Relaxed point defects in Pr3Th5As8 (R-3m)

Each is one defect in a periodic cell, named by the atoms that it adds and removes. Nearby atoms may have rearranged, and its site needn't be the most stable one. Unless it was free, the lattice is the bulk crystal's, which may come from another functional.

One interstitial Si atom (As32Pr12SiTh20), relaxed in r2SCAN+rVV10 with the lattice free:
65
Lattice="8.5766 4.9053 -6.944 0 9.8564 6.9762 8.5766 -4.9053 6.944" pbc="T T T"
Th 8.58 4.983 -6.847
As 8.58 7.414 -5.116
Th 4.283 2.455 -3.395
Th 12.877 2.455 -3.395
Pr 6.428 6.126 -3.385
Pr 10.732 6.126 -3.385
Th 8.58 9.838 -3.355
Pr 8.58 2.501 -3.264
As 8.58 12.25 -1.657
As 2.171 1.242 -1.622
As 6.407 1.242 -1.603
As 10.753 1.242 -1.603
As 14.989 1.242 -1.622
As 4.285 4.893 -1.617
As 12.875 4.893 -1.617
As 8.58 4.957 -1.564
As 6.421 8.575 -1.64
As 10.739 8.575 -1.64
Th 4.293 -0.012 0.097
Th 8.58 0.005 0.093
Th 12.867 -0.012 0.097
Th 2.15 3.696 0.101
Th 6.43 3.703 0.107
Th 10.73 3.703 0.107
Th 15.01 3.696 0.101
Th 4.267 7.362 0.099
Th 8.58 7.416 0.108
Th 12.893 7.362 0.099
Si 8.58 12.148 0.857
As 2.274 -1.199 1.848
As 6.439 -1.233 1.799
As 10.722 -1.233 1.799
As 14.886 -1.199 1.848
As 4.298 2.461 1.784
As 8.58 2.491 1.805
As 12.862 2.461 1.784
As 2.134 6.137 1.824
As 15.027 6.137 1.824
As 6.45 6.161 1.802
As 10.711 6.161 1.802
As 4.213 9.828 1.848
As 8.58 9.842 1.804
Pr 6.456 8.652 3.548
Pr 10.705 8.652 3.548
Pr 8.58 -2.448 3.562
Pr 6.447 1.24 3.573
Pr 10.713 1.24 3.573
Pr 4.319 4.921 3.552
Th 8.58 4.945 3.57
Pr 12.842 4.921 3.552
Pr 2.13 8.595 3.611
Pr 15.03 8.595 3.611
As 6.462 3.713 5.334
As 10.698 3.713 5.334
As 4.375 7.411 5.313
As 8.58 7.4 5.327
As 12.786 7.411 5.313
As 8.58 0.008 5.354
Th 2.357 6.092 6.987
Th 14.803 6.092 6.987
Th 8.58 2.471 7.054
Th 6.476 6.168 7.053
Th 10.684 6.168 7.053
As 4.371 4.923 8.792
As 8.58 4.93 8.766
